Relaxed structures from a DFT study of an O vacancy holding one H in amorphous In-Ga-Zn oxide (In:Ga:Zn = 4:1:1)

They can include metastable forms and reference structures, such as a clean host or a free molecule. Learned potentials proposed many of the starting structures, and made any amorphous part.

A periodic cell (Ga12HIn48O101Zn12, charge +1), relaxed in r2SCAN:
174
Lattice="13.1748 0 0 0 13.1748 0 0 0 13.1748" pbc="T T T"
O 1.882 10.617 0.14
In 1.096 4.125 0.176
In 8.887 4.805 0.196
O 10.203 3.095 0.427
Ga 11.356 10.084 0.497
Ga 1.323 6.978 0.569
O 12.641 8.695 0.608
O 1.954 2.185 0.718
In 4.525 4.832 0.676
O 9.599 9.872 0.729
In 5.584 12.427 0.709
Zn 9.654 1.195 0.925
O 9.927 6.66 1.026
O 2.474 5.469 1.068
Zn 0.692 11.962 1.061
Ga 6.677 2.276 1.211
O 3.923 8.534 1.296
O 7.47 8.23 1.619
Ga 3.03 10.125 1.578
O 7.441 11.945 1.785
O 12.272 10.929 1.875
In 11.541 2.856 1.995
O 5.472 3.485 1.973
O 4.425 11.223 2.076
O 11.146 0.869 2.232
O 8.309 1.995 2.221
O 8.143 4.943 2.217
O 1.349 7.691 2.218
O 5.74 0.833 2.333
O 4.837 6.141 2.325
O 0.129 3.768 2.428
Ga 0.188 9.187 2.393
In 8.456 10.262 2.464
In 5.576 8.172 2.573
In 1.372 1.975 2.745
O 0.755 13.149 2.705
In 8.814 6.889 2.791
O 1.626 10.39 2.782
In 2.878 6.634 3.137
In 7.943 0.213 3.235
In 6.279 4.872 3.321
In 11.648 12.363 3.309
Zn 8.969 3.601 3.445
O 3.224 2.498 3.46
O 6.504 9.784 3.621
O 9.583 11.926 3.638
Ga 4.615 1.322 3.7
O 9.33 8.748 3.748
O 10.809 3.257 4.022
O 12.597 8.62 3.953
In 5.301 11.436 4.012
O 6.813 6.912 4.125
In 1.673 12.026 4.26
O 9.897 6.008 4.368
O 4.07 7.961 4.36
O 3.769 12.885 4.356
O 1.848 5.504 4.543
In 12.661 4.25 4.668
O 0.812 2.598 4.79
O 7.651 4.08 4.79
O 6.784 12.664 4.785
O 4.779 4.768 4.965
In 11.096 7.533 4.969
O 12.737 11.547 4.97
In 2.903 3.729 5.081
In 7.629 8.705 5.08
O 5.366 2.03 5.214
O 8.802 1.05 5.392
O 2.183 10.418 5.566
Zn 9.112 12.144 5.552
In 5.258 6.637 5.747
In 0.279 9.52 5.661
Zn 8.654 5.572 5.861
O 12.411 5.911 5.882
O 1.675 0.193 5.953
Zn 6.13 3.719 5.984
O 8.142 10.496 6.037
In 10.178 2.409 6.149
In 3.7 9.152 6.184
O 4.831 11.029 6.162
In 6.808 0.958 6.338
Ga 0.539 1.607 6.345
O 11.47 8.928 6.442
O 8.817 7.655 6.543
O 12.05 0.763 6.608
O 5.949 8.546 6.559
In 3.552 12.717 6.635
O 12.072 3.255 6.66
In 1.514 6.111 6.688
O 2.054 4.073 6.9
O 6.777 5.682 7.01
O 3.619 7.02 7.044
O 0.89 8.02 7
O 10.253 11.681 7.115
In 12.296 11.965 7.134
O 9.502 4.262 7.192
In 9.632 9.583 7.328
In 6.527 10.767 7.431
O 5.027 0.606 7.682
O 6.589 2.783 7.656
In 11.677 4.959 7.831
O 0.304 10.432 7.843
O 7.463 12.749 7.845
In 7.263 7.608 8.062
O 9.84 1.342 8.177
O 0.88 1.712 8.249
O 3.329 9.329 8.335
In 12.424 8.323 8.381
O 2.622 12.161 8.409
Zn 4.799 2.422 8.509
In 7.73 4.34 8.501
O 0.569 5.586 8.634
O 7.831 9.575 8.623
Zn 9.274 12.489 8.572
In 11.904 1.632 8.69
Ga 1.959 10.452 8.744
O 11.081 6.655 8.79
Ga 3.924 7.648 8.829
In 1.382 3.651 8.967
O 10.818 9.5 9.009
Ga 6.129 0.004 9.235
O 3.377 3.3 9.299
O 5.673 11.4 9.319
O 8.085 6.226 9.43
O 12.172 3.531 9.538
O 5.667 7.74 9.536
O 12.421 12.868 9.457
In 1.311 13.126 9.635
Ga 9.158 1.746 9.822
O 3.101 6.459 9.883
O 8.511 3.378 10.236
O 5.911 4.362 10.229
O 0.233 8.277 10.22
O 7.694 0.734 10.329
O 5.228 1.375 10.268
O 9.57 11.897 10.421
In 9.86 6.513 10.454
O 1.643 10.969 10.535
In 1.12 6.467 10.608
In 6.205 9.954 10.731
O 10.725 1.491 10.79
In 3.82 4.668 10.772
In 9.914 9.837 10.76
In 6.452 6.287 10.93
O 1.943 1.28 11.061
O 1.691 4.517 11.242
In 6.707 2.587 11.297
O 8.001 9.1 11.321
Zn 3.814 0.914 11.438
In 11.321 3.357 11.532
O 4.333 9.536 11.49
In 11.41 12.696 11.462
O 10.475 8.019 11.764
In 0.598 9.575 11.832
Zn 3.256 11.088 11.829
O 10.546 5.186 11.868
O 11.767 10.599 11.922
In 8.115 12.605 12.027
O 4.766 6.221 12.242
O 8.032 6.33 12.182
O 6.52 11.42 12.232
O 1.935 7.834 12.258
H 4.145 3.567 12.452
Zn 3.919 7.995 12.512
Ga 0.931 1.331 12.61
O 3.858 12.704 12.67
O 13.167 12.964 12.684
O 12.832 2.712 12.751
O 6.719 1.013 12.968
O 7.143 3.619 13.034
O 13.17 5.945 12.979
O 9.888 12.925 12.957
Zn 11.493 6.862 13.1
In 8.643 8.136 13.067

A periodic cell (Ga12HIn48O101Zn12, charge +1), relaxed in HSE06:
174
Lattice="13.1748 0 0 0 13.1748 0 0 0 13.1748" pbc="T T T"
In 1.112 4.13 0.133
O 1.88 10.611 0.133
In 8.889 4.817 0.193
O 10.233 3.124 0.471
Ga 11.358 10.086 0.5
Ga 1.3 6.963 0.573
O 12.643 8.704 0.611
O 1.911 2.203 0.74
In 4.495 4.855 0.676
O 9.606 9.859 0.738
In 5.596 12.43 0.712
Zn 9.693 1.211 0.921
O 9.905 6.67 1.013
O 2.459 5.463 1.067
Zn 0.688 11.963 1.073
Ga 6.678 2.274 1.199
O 3.938 8.551 1.296
O 7.466 8.239 1.606
Ga 3.04 10.135 1.568
O 7.413 11.928 1.835
O 5.494 3.524 1.931
O 12.267 10.927 1.884
In 11.51 2.869 2.056
O 4.43 11.231 2.071
O 11.175 0.872 2.246
O 8.305 1.973 2.218
O 8.142 4.967 2.21
O 1.374 7.713 2.202
O 5.729 0.853 2.325
O 4.826 6.159 2.316
Ga 0.196 9.19 2.39
O 0.092 3.719 2.544
In 8.447 10.254 2.454
In 5.586 8.177 2.565
O 0.78 13.149 2.731
In 1.36 1.974 2.769
In 8.819 6.908 2.784
O 1.629 10.401 2.76
In 2.892 6.681 3.134
In 7.94 0.208 3.234
In 6.277 4.898 3.298
In 11.646 12.357 3.311
Zn 8.919 3.585 3.419
O 3.211 2.479 3.481
O 6.492 9.774 3.624
O 9.587 11.954 3.646
Ga 4.607 1.302 3.706
O 9.299 8.765 3.732
O 12.623 8.607 3.956
In 5.324 11.436 3.996
O 10.744 3.249 4.053
O 6.814 6.918 4.116
In 1.696 11.995 4.253
O 9.9 6.046 4.363
O 4.093 7.976 4.352
O 3.792 12.856 4.353
O 1.917 5.556 4.55
In 12.597 4.15 4.726
O 7.637 4.106 4.775
O 6.787 12.669 4.779
O 0.832 2.585 4.865
O 4.794 4.775 4.942
In 11.156 7.494 4.968
O 12.743 11.532 4.96
In 2.91 3.766 5.05
In 7.623 8.708 5.074
O 5.365 2.013 5.21
O 8.768 1.07 5.425
O 2.183 10.369 5.54
Zn 9.094 12.147 5.555
In 5.257 6.638 5.733
In 0.283 9.504 5.668
Zn 8.631 5.607 5.849
O 1.738 0.135 5.939
O 12.427 5.852 5.872
Zn 6.127 3.71 5.954
O 8.136 10.491 6.037
In 10.053 2.478 6.189
In 3.728 9.157 6.173
O 4.849 11.026 6.171
In 6.784 0.948 6.34
Ga 0.614 1.515 6.356
O 11.458 8.905 6.43
O 8.786 7.659 6.541
O 5.944 8.543 6.551
O 12.132 0.72 6.65
O 11.958 3.231 6.691
In 1.524 6.119 6.659
In 3.584 12.686 6.652
O 2.131 4.116 6.891
O 6.746 5.702 7.016
O 3.619 7.044 7.018
O 0.836 7.99 7.002
O 10.25 11.665 7.114
In 12.282 11.927 7.105
O 9.438 4.295 7.197
In 9.622 9.567 7.31
In 6.541 10.761 7.442
O 6.565 2.797 7.64
O 5.026 0.596 7.694
O 0.295 10.428 7.835
O 7.462 12.747 7.837
In 11.689 4.947 7.85
In 7.25 7.611 8.059
O 9.858 1.342 8.181
O 0.92 1.727 8.239
O 3.308 9.325 8.317
In 12.402 8.314 8.384
O 2.601 12.161 8.409
Zn 4.803 2.422 8.526
In 7.684 4.361 8.492
In 11.924 1.64 8.65
O 0.583 5.565 8.613
O 7.838 9.564 8.602
Zn 9.28 12.491 8.572
Ga 1.949 10.452 8.741
O 11.095 6.63 8.802
Ga 3.94 7.655 8.801
In 1.426 3.664 8.904
O 10.791 9.466 8.998
Ga 6.147 0.005 9.235
O 3.377 3.292 9.335
O 5.712 11.399 9.337
O 8.075 6.234 9.432
O 12.163 3.518 9.522
O 5.666 7.726 9.526
O 12.437 12.922 9.511
In 1.314 13.134 9.641
Ga 9.168 1.76 9.816
O 3.12 6.461 9.849
O 8.466 3.37 10.189
O 5.898 4.373 10.246
O 0.221 8.271 10.217
O 7.712 0.727 10.316
O 5.254 1.376 10.273
In 9.849 6.51 10.442
O 9.59 11.894 10.423
O 1.637 10.948 10.531
In 1.156 6.49 10.552
O 10.697 1.513 10.819
In 3.818 4.686 10.776
In 9.928 9.841 10.757
In 6.217 9.983 10.776
In 6.444 6.293 10.928
O 1.96 1.235 11.089
O 1.701 4.578 11.248
In 6.718 2.595 11.287
O 8.015 9.129 11.322
Zn 3.838 0.914 11.452
In 11.336 3.365 11.516
O 4.356 9.538 11.505
In 11.409 12.714 11.471
O 10.462 8.008 11.745
O 10.505 5.162 11.839
In 0.594 9.567 11.831
Zn 3.248 11.08 11.825
O 11.769 10.6 11.928
In 8.125 12.631 12.008
O 4.758 6.222 12.237
O 8.005 6.342 12.192
O 1.909 7.814 12.256
O 6.567 11.424 12.266
H 4.133 3.578 12.46
Zn 3.902 7.998 12.517
Ga 0.923 1.335 12.615
O 12.863 2.739 12.69
O 3.896 12.682 12.657
O 13.146 12.982 12.715
O 6.711 1.007 12.963
O 7.211 3.578 13.018
O 9.882 12.932 12.953
O 13.13 5.912 13.079
Zn 11.477 6.862 13.098
In 8.636 8.143 13.056

A periodic cell (Ga12HIn48O101Zn12, charge -1), relaxed in r2SCAN:
174
Lattice="13.1748 0 0 0 13.1748 0 0 0 13.1748" pbc="T T T"
O 1.904 10.688 0.148
In 1.051 4.14 0.172
In 8.883 4.789 0.19
O 10.158 3.037 0.406
Zn 9.141 1.354 0.54
In 4.474 5.032 0.501
Ga 11.367 10.049 0.489
Ga 1.286 7.028 0.614
O 12.68 8.698 0.616
O 9.609 9.847 0.726
In 5.696 12.411 0.704
O 1.92 2.215 0.757
O 9.927 6.644 1.028
Zn 0.667 11.967 1.096
Ga 6.55 2.32 1.206
O 2.356 5.505 1.155
O 3.86 8.585 1.371
O 7.502 8.234 1.629
Ga 3.046 10.207 1.592
O 5.372 3.61 1.858
O 12.259 10.911 1.884
O 7.493 11.967 1.892
O 5.524 0.913 2.073
In 11.316 2.561 2.076
O 4.506 11.217 2.051
O 8.095 4.958 2.195
O 8.166 2.068 2.269
O 4.766 6.184 2.335
O 1.32 7.737 2.272
O 13.045 3.622 2.433
Ga 0.184 9.226 2.412
O 10.656 0.688 2.524
In 5.572 8.158 2.523
In 8.464 10.212 2.482
O 0.613 0.009 2.746
In 1.288 2.007 2.761
In 8.813 6.848 2.797
O 1.616 10.477 2.777
In 8.378 0.213 3.215
In 2.85 6.65 3.155
In 6.195 4.879 3.273
Zn 8.864 3.595 3.441
In 11.635 12.259 3.396
O 3.153 2.459 3.478
Ga 4.579 1.302 3.592
O 6.516 9.733 3.615
O 9.345 8.674 3.768
O 9.632 11.677 3.765
O 12.571 8.676 3.967
In 5.418 11.465 3.956
O 10.675 3.191 4.079
O 6.778 6.894 4.114
In 1.671 12.062 4.269
O 3.807 12.846 4.286
O 9.919 5.956 4.366
O 4.035 7.946 4.424
O 1.829 5.501 4.547
O 6.913 12.701 4.636
In 12.508 4.2 4.653
O 0.751 2.627 4.815
O 7.592 4.135 4.782
O 4.732 4.747 4.959
In 11.085 7.523 4.952
O 12.774 11.543 5.044
O 5.421 2.013 5.056
In 2.857 3.716 5.07
In 7.616 8.644 5.078
O 8.851 1.001 5.395
O 2.199 10.454 5.591
Zn 9.059 12.089 5.62
In 0.285 9.534 5.685
In 5.222 6.61 5.761
O 1.773 0.288 5.884
Zn 6.088 3.69 5.947
Zn 8.631 5.553 5.874
O 12.387 5.875 5.877
O 8.14 10.419 6.043
O 4.882 11.007 6.11
In 6.784 0.918 6.233
In 10.099 2.431 6.197
In 3.699 9.145 6.202
Ga 0.574 1.608 6.371
O 8.812 7.593 6.534
O 11.479 8.876 6.455
O 5.944 8.525 6.578
In 3.573 12.655 6.581
O 12.129 0.713 6.673
O 12.007 3.228 6.677
In 1.507 6.082 6.666
O 2.065 4.047 6.918
O 6.721 5.671 7.024
O 0.902 7.999 6.96
O 3.612 6.972 7.106
O 9.437 4.252 7.223
O 10.249 11.636 7.152
In 9.652 9.524 7.337
In 12.285 11.93 7.258
In 6.536 10.683 7.426
O 5.03 0.571 7.579
O 6.562 2.745 7.589
O 7.463 12.695 7.743
In 11.663 4.949 7.843
O 0.317 10.384 7.866
In 7.254 7.566 8.069
O 9.852 1.313 8.169
O 0.92 1.736 8.276
In 12.466 8.26 8.389
O 3.315 9.289 8.351
O 2.601 12.141 8.35
Zn 4.785 2.362 8.513
In 7.62 4.309 8.542
O 0.583 5.621 8.623
O 7.887 9.519 8.617
Zn 9.235 12.472 8.581
In 11.923 1.621 8.688
O 11.078 6.636 8.827
Ga 1.968 10.44 8.769
Ga 3.919 7.599 8.885
In 1.412 3.685 8.996
O 10.893 9.485 8.992
Ga 6.158 13.125 9.157
O 3.405 3.294 9.349
O 5.73 11.339 9.296
O 8.066 6.195 9.418
O 12.148 3.533 9.511
O 5.677 7.774 9.55
O 12.503 12.874 9.488
In 1.415 0.002 9.648
Ga 9.152 1.71 9.817
O 3.2 6.423 10.049
O 5.307 1.279 10.149
O 8.465 3.308 10.245
O 5.942 4.365 10.207
O 0.331 8.294 10.205
O 7.769 0.572 10.25
O 9.669 11.825 10.392
In 9.82 6.456 10.48
O 1.662 11.011 10.54
In 1.174 6.467 10.645
In 9.982 9.774 10.743
In 6.193 9.89 10.743
O 10.745 1.471 10.756
In 3.8 4.502 10.979
In 6.418 6.279 10.974
O 2.049 1.237 11.136
O 1.549 4.45 11.179
In 6.643 2.525 11.316
O 8.042 9.102 11.308
O 4.277 9.608 11.432
In 11.342 3.329 11.51
In 11.453 12.695 11.479
Zn 3.967 1.175 11.711
O 10.504 7.987 11.762
In 0.656 9.594 11.842
Zn 3.284 11.193 11.807
O 10.594 5.15 11.883
O 11.815 10.586 11.932
In 8.214 12.45 11.934
O 8.158 6.294 12.08
O 1.964 7.864 12.313
O 6.598 11.326 12.277
H 4.807 2.382 12.397
Ga 0.963 1.337 12.615
O 5.294 6.772 12.632
Zn 3.947 8.122 12.562
O 4.016 12.71 12.635
O 12.838 2.684 12.719
O 13.166 12.989 12.742
O 0.007 5.983 12.948
O 9.927 12.963 12.941
O 7.179 0.979 13.017
O 7.177 3.587 13.02
Zn 11.476 6.806 13.079
In 8.625 8.108 13.053

A periodic cell (Ga12HIn48O101Zn12, charge -1), relaxed in HSE06:
174
Lattice="13.1748 0 0 0 13.1748 0 0 0 13.1748" pbc="T T T"
In 1.131 4.152 0.055
O 1.909 10.698 0.144
In 8.902 4.809 0.203
Zn 9.098 1.431 0.461
O 10.193 3.06 0.463
In 4.46 5.045 0.483
Ga 11.387 10.033 0.509
Ga 1.274 7.019 0.606
O 12.697 8.691 0.639
O 9.631 9.832 0.739
In 5.724 12.412 0.698
O 1.881 2.239 0.782
O 9.923 6.644 1.025
O 2.352 5.503 1.134
Zn 0.658 11.967 1.121
Ga 6.545 2.32 1.206
O 3.89 8.62 1.361
O 7.506 8.239 1.617
Ga 3.063 10.229 1.58
O 5.39 3.644 1.826
O 12.263 10.895 1.914
O 7.511 11.966 1.893
O 5.501 0.93 2.046
O 4.52 11.239 2.04
In 11.227 2.524 2.171
O 8.092 4.984 2.195
O 8.16 2.044 2.265
O 4.759 6.206 2.31
O 1.356 7.743 2.256
Ga 0.209 9.213 2.424
In 5.584 8.168 2.513
In 8.466 10.209 2.479
O 10.652 0.645 2.625
O 12.954 3.524 2.587
O 0.639 0.005 2.781
In 1.262 2.008 2.787
In 8.821 6.861 2.795
O 1.63 10.478 2.763
In 2.869 6.673 3.149
In 8.413 0.195 3.209
In 6.183 4.915 3.249
Zn 8.792 3.586 3.434
In 11.621 12.202 3.439
O 3.128 2.446 3.492
Ga 4.558 1.286 3.579
O 6.515 9.737 3.605
O 9.328 8.678 3.754
O 9.62 11.651 3.8
In 5.433 11.469 3.937
O 12.604 8.651 3.981
O 10.575 3.182 4.136
O 6.77 6.91 4.102
In 1.687 12.03 4.269
O 3.82 12.824 4.276
O 9.915 5.989 4.371
O 4.053 7.96 4.407
O 1.885 5.544 4.555
O 6.914 12.708 4.607
In 12.435 4.099 4.714
O 7.555 4.173 4.771
O 0.786 2.633 4.915
O 4.734 4.764 4.926
O 5.402 1.998 5.041
In 2.857 3.745 5.048
In 11.127 7.495 4.952
In 7.613 8.649 5.066
O 12.775 11.519 5.062
O 8.807 1.014 5.418
O 2.188 10.409 5.576
In 5.216 6.618 5.745
In 0.277 9.522 5.707
Zn 9.019 12.1 5.653
O 1.823 0.233 5.875
Zn 6.062 3.683 5.913
Zn 8.605 5.582 5.87
O 12.394 5.815 5.869
O 8.133 10.404 6.043
O 4.883 11.006 6.106
In 6.75 0.906 6.208
In 9.964 2.486 6.244
In 3.717 9.15 6.183
Ga 0.641 1.522 6.389
O 11.454 8.861 6.447
O 8.779 7.6 6.534
In 1.518 6.094 6.643
O 5.939 8.533 6.564
In 3.596 12.631 6.597
O 12.202 0.672 6.715
O 11.889 3.206 6.708
O 2.193 4.112 6.93
O 6.677 5.701 7.036
O 0.84 7.972 6.973
O 3.609 7.018 7.074
O 9.348 4.278 7.237
O 10.228 11.632 7.191
In 9.633 9.515 7.329
In 12.254 11.902 7.274
In 6.534 10.667 7.419
O 5.029 0.561 7.586
O 6.529 2.765 7.563
O 7.452 12.671 7.68
In 11.69 4.939 7.859
O 0.299 10.384 7.874
In 7.241 7.572 8.061
O 9.863 1.326 8.173
O 0.951 1.765 8.272
O 3.294 9.301 8.33
O 2.574 12.153 8.35
In 12.437 8.247 8.394
Zn 4.8 2.353 8.524
In 7.559 4.333 8.535
O 0.592 5.597 8.591
O 7.876 9.514 8.602
Zn 9.201 12.467 8.628
In 11.927 1.641 8.654
O 11.09 6.603 8.845
Ga 1.956 10.45 8.766
In 1.478 3.706 8.947
Ga 3.933 7.625 8.854
O 10.854 9.433 8.989
Ga 6.198 13.114 9.136
O 5.756 11.337 9.292
O 3.423 3.257 9.406
O 8.058 6.206 9.418
O 12.126 3.527 9.498
O 5.677 7.784 9.536
O 12.511 12.929 9.533
In 1.408 0.019 9.648
Ga 9.143 1.709 9.813
O 3.202 6.435 9.994
O 5.396 1.285 10.145
O 7.856 0.432 10.151
O 8.36 3.26 10.206
O 5.927 4.425 10.216
O 0.308 8.294 10.206
O 9.732 11.79 10.436
In 9.807 6.453 10.476
O 1.663 10.998 10.538
In 1.197 6.498 10.587
O 10.708 1.497 10.782
In 10.02 9.761 10.765
In 6.222 9.919 10.758
In 3.805 4.546 10.972
In 6.428 6.326 10.973
O 1.55 4.502 11.115
O 2.071 1.181 11.166
In 6.604 2.606 11.332
O 8.063 9.108 11.307
O 4.316 9.621 11.437
In 11.368 3.335 11.493
In 11.455 12.715 11.505
Zn 4.007 1.149 11.674
O 10.508 7.967 11.757
In 0.667 9.593 11.843
Zn 3.288 11.192 11.8
O 10.555 5.12 11.86
In 8.245 12.455 11.929
O 11.845 10.584 11.963
O 8.157 6.305 12.087
O 1.953 7.858 12.302
O 6.653 11.325 12.294
H 4.839 2.393 12.383
Ga 0.968 1.336 12.627
O 12.906 2.727 12.627
O 5.285 6.774 12.613
Zn 3.951 8.141 12.564
O 4.075 12.695 12.608
O 13.143 13.016 12.789
O 9.925 13.011 12.948
O 7.178 0.99 12.976
O 7.248 3.566 13.038
O 13.173 5.956 12.98
Zn 11.472 6.78 13.073
In 8.632 8.114 13.052

A periodic cell (Ga12HIn48O101Zn12, charge +1), relaxed in r2SCAN:
174
Lattice="13.1748 0 0 0 13.1748 0 0 0 13.1748" pbc="T T T"
In 1.06 4.224 0.108
In 8.988 4.802 0.201
O 1.851 10.684 0.182
O 10.347 3.089 0.442
In 4.52 4.947 0.514
Ga 11.324 10.084 0.48
H 2.869 0.99 0.577
Ga 1.328 7.053 0.563
O 12.63 8.714 0.601
O 2.119 1.623 0.705
O 9.572 9.863 0.727
In 5.583 12.463 0.728
Zn 9.705 1.214 0.926
O 2.437 5.518 1.03
O 9.96 6.668 1.035
Zn 0.606 11.975 1.077
Ga 6.705 2.315 1.178
O 3.845 8.56 1.394
O 7.475 8.215 1.624
Ga 2.993 10.168 1.624
O 5.467 3.542 1.833
O 7.421 11.939 1.788
O 12.223 10.921 1.886
In 11.614 2.829 2.063
O 0.332 3.585 2.116
O 4.394 11.276 2.072
O 8.337 2.005 2.204
O 8.149 4.947 2.196
O 1.267 7.67 2.248
O 5.752 0.875 2.342
O 11.151 0.854 2.276
O 4.773 6.13 2.333
Ga 0.138 9.186 2.41
In 5.566 8.126 2.546
In 8.439 10.251 2.462
O 0.708 13.1 2.747
In 1.376 1.88 2.79
In 8.814 6.88 2.789
O 1.586 10.37 2.826
In 2.845 6.659 3.138
In 7.933 0.227 3.211
In 6.242 4.858 3.265
Zn 8.978 3.624 3.432
In 11.624 12.338 3.356
O 3.208 2.469 3.462
O 6.481 9.755 3.597
O 9.555 11.921 3.639
Ga 4.615 1.3 3.717
O 9.315 8.74 3.758
O 10.855 3.331 3.986
O 12.545 8.636 3.974
In 5.307 11.409 4.013
O 6.788 6.897 4.111
In 1.664 11.993 4.288
O 3.783 12.857 4.346
O 9.88 6.002 4.384
O 4.031 7.94 4.42
O 1.807 5.518 4.55
O 0.705 2.607 4.752
O 7.631 4.076 4.753
O 6.789 12.662 4.771
In 12.584 4.255 4.87
O 4.758 4.749 4.951
In 11.035 7.56 4.992
O 12.733 11.538 5.009
In 2.875 3.751 5.055
In 7.598 8.688 5.074
O 5.346 2.03 5.219
O 8.782 1.076 5.382
Zn 9.06 12.143 5.542
O 2.185 10.417 5.604
In 5.232 6.621 5.746
In 0.273 9.514 5.671
O 1.741 0.252 5.896
Zn 8.611 5.579 5.864
Zn 6.13 3.725 5.965
O 12.365 5.955 5.98
O 8.118 10.481 6.024
In 10.068 2.445 6.229
In 3.683 9.127 6.239
O 4.84 11.002 6.163
In 6.791 0.96 6.324
Ga 0.561 1.587 6.331
O 8.813 7.662 6.532
O 11.469 8.933 6.466
O 12.084 0.748 6.611
O 5.938 8.534 6.571
In 3.572 12.688 6.621
O 11.971 3.261 6.73
In 1.516 6.119 6.706
O 1.941 4.03 6.854
O 6.759 5.688 6.99
O 0.904 8.032 7
O 3.62 6.952 7.111
O 10.216 11.697 7.096
O 9.445 4.29 7.216
In 12.256 11.944 7.176
In 9.63 9.59 7.323
In 6.533 10.753 7.44
O 6.588 2.783 7.634
O 5.024 0.598 7.669
O 7.467 12.753 7.824
In 11.657 4.992 7.914
O 0.304 10.428 7.864
In 7.255 7.624 8.065
O 9.845 1.339 8.179
O 0.896 1.717 8.231
In 12.427 8.341 8.404
O 3.311 9.263 8.387
O 2.631 12.102 8.369
Zn 4.792 2.428 8.463
In 7.665 4.366 8.532
O 0.599 5.621 8.65
O 7.875 9.583 8.627
Zn 9.262 12.49 8.577
In 11.918 1.645 8.657
Ga 1.954 10.406 8.781
O 11.076 6.689 8.861
Ga 3.93 7.578 8.893
In 1.383 3.665 8.982
O 10.846 9.575 9.001
Ga 6.159 0.013 9.21
O 3.395 3.336 9.262
O 5.693 11.411 9.313
O 8.068 6.257 9.414
O 12.402 12.862 9.415
O 12.196 3.53 9.538
In 1.302 13.102 9.534
O 5.674 7.811 9.558
Ga 9.192 1.771 9.831
O 3.224 6.399 10.061
O 5.272 1.4 10.219
O 8.567 3.409 10.219
O 5.972 4.391 10.21
O 0.341 8.325 10.181
O 7.721 0.761 10.321
O 9.533 11.889 10.42
In 9.821 6.46 10.504
O 1.629 11.028 10.547
In 1.186 6.492 10.623
In 9.84 9.81 10.716
O 10.765 1.489 10.784
In 6.139 9.967 10.76
In 3.83 4.477 10.926
O 1.994 1.215 10.973
In 6.449 6.332 10.96
O 1.61 4.468 11.179
Zn 3.883 0.898 11.348
In 6.751 2.624 11.276
O 7.937 9.119 11.352
In 11.37 12.659 11.422
In 11.397 3.331 11.549
O 4.262 9.692 11.545
O 10.448 8.036 11.749
In 0.59 9.614 11.828
O 10.646 5.168 11.885
O 11.741 10.582 11.907
Zn 3.187 11.219 11.905
In 8.089 12.63 12.03
O 8.157 6.29 12.105
O 6.455 11.492 12.21
O 1.964 7.922 12.276
Ga 0.934 1.221 12.465
O 5.149 6.641 12.538
Zn 3.946 8.127 12.568
O 13.013 2.67 12.666
O 13.107 12.921 12.652
O 3.786 12.874 12.773
O 0.022 6.041 12.882
O 9.87 12.945 12.944
O 6.673 1.028 12.958
O 7.332 3.561 13.007
Zn 11.502 6.916 13.077
In 8.62 8.115 13.061
